Relaxed crystal structures

U3Sb2N2 (I4/mmm), relaxed in HSE06:
{"group": "I4/mmm", "cell": {"a": 3.904, "c": 20.199}, "sites": [["U", "2a", 0, 0, 0], ["U", "4e", 0, 0, 0.1943], ["Sb", "4e", 0, 0, 0.4108], ["N", "4d", 0, 0.5, 0.25]]}
